Relaxed surfaces of Sr2FeC2N2 (Ibam)

Miller indices refer to the conventional cell with roughly a = 7.4 Å, b = 10.8 Å, c = 5.1 Å. A slab's termination, or an adsorbate's site, needn't be the most stable one. Unless it was free, the lattice is the bulk crystal's, which may come from another functional.

A (010) slab (8 C, 4 Fe, 8 N and 8 Sr atoms), relaxed in r2SCAN:
28
Lattice="5.0929 0 0 0 7.5624 0 0 0 23.7041" pbc="T T F"
Sr 2.546 1.276 7.787
Sr 0 6.286 7.787
N 0 1.355 7.992
N 2.546 6.207 7.992
C 0 2.571 8.468
C 2.546 4.991 8.468
Fe 1.273 3.781 9.258
Fe 3.82 3.781 9.258
C 2.546 2.609 10.014
C 0 4.953 10.014
N 2.546 1.388 10.498
N 0 6.175 10.498
Sr 0 1.184 10.816
Sr 2.546 6.379 10.816
Sr 2.546 2.597 12.889
Sr 0 4.965 12.889
N 0 2.393 13.206
N 2.546 5.169 13.206
C 0 1.172 13.69
C 2.546 6.391 13.69
Fe 1.273 0 14.446
Fe 3.82 0 14.446
C 2.546 1.21 15.236
C 0 6.353 15.236
N 2.546 2.426 15.712
N 0 5.137 15.712
Sr 0 2.505 15.917
Sr 2.546 5.057 15.917

A (130) slab (16 C, 8 Fe, 16 N and 16 Sr atoms), relaxed in r2SCAN:
56
Lattice="5.0929 0 0 2.5465 12.4741 0 0 0 29.8327" pbc="T T F"
Sr 5.093 0.064 7.908
N 2.546 0.205 8.094
C 5.093 11.819 9.062
Sr 5.093 8.268 9.911
C 2.546 9.682 10.048
N 2.546 8.376 10.083
N 5.093 1.295 10.327
Fe 3.816 11.089 10.295
Fe 6.369 11.089 10.295
C 0 0.001 10.458
Sr 2.546 1.654 10.475
Sr 2.546 6.001 10.957
N 5.093 5.963 11.128
C 5.093 10.357 11.472
C 5.093 5.062 12.068
N 5.093 9.457 12.423
Sr 2.546 9.445 12.776
Sr 5.093 1.279 12.984
N 2.546 1.593 13.139
C 2.546 2.899 13.093
Fe 1.275 4.294 13.284
Fe 3.818 4.294 13.284
C 2.546 5.671 13.535
N 2.546 6.985 13.489
Sr 5.093 7.25 13.684
Sr 5.093 11.617 14.031
N 2.546 11.568 14.402
C 5.093 3.529 14.454
N 5.093 2.663 15.431
C 2.546 10.702 15.379
Sr 2.546 2.615 15.802
Sr 2.546 6.981 16.148
N 5.093 7.247 16.344
C 5.093 8.561 16.298
Fe 3.821 9.937 16.549
Fe 6.365 9.937 16.549
N 2.546 0.165 16.694
C 5.093 11.332 16.74
Sr 5.093 0.479 16.848
Sr 5.093 4.787 17.057
N 2.546 4.775 17.41
C 2.546 9.17 17.765
C 2.546 3.874 18.361
N 2.546 8.268 18.705
Sr 5.093 8.231 18.876
Sr 2.546 0.103 19.357
C 5.093 1.757 19.375
N 5.093 0.462 19.505
Fe 1.27 3.143 19.537
Fe 3.823 3.143 19.537
N 5.093 5.855 19.749
C 5.093 4.55 19.785
Sr 2.546 5.963 19.921
C 2.546 2.412 20.771
N 2.546 1.553 21.739
Sr 5.093 1.694 21.924

A (110) slab (8 C, 4 Fe, 8 N and 8 Sr atoms), relaxed in r2SCAN:
28
Lattice="5.0929 0 0 2.5465 6.4206 0 0 0 27.5475" pbc="T T F"
Sr 5.093 2.372 7.872
N 2.546 2.448 8.077
C 2.546 2.093 9.314
Sr 2.546 4.797 9.517
N 5.093 4.384 9.553
C 5.093 3.287 10.258
Fe 1.269 1.977 10.743
Fe 3.824 1.977 10.743
C 5.093 0.662 11.244
Sr 5.093 5.616 11.891
N 2.546 5.955 11.903
C 2.546 1.866 12.136
N 2.546 1.561 13.404
Sr 5.093 1.696 13.751
Sr 2.546 4.205 13.796
N 5.093 4.34 14.144
C 5.093 4.035 15.411
N 2.546 6.366 15.644
Sr 2.546 0.285 15.657
C 2.546 5.239 16.303
Fe 3.815 3.924 16.804
Fe 6.37 3.924 16.804
C 2.546 2.614 17.29
Sr 5.093 1.104 18.03
N 2.546 1.517 17.994
C 5.093 3.808 18.234
N 5.093 3.453 19.471
Sr 2.546 3.529 19.675
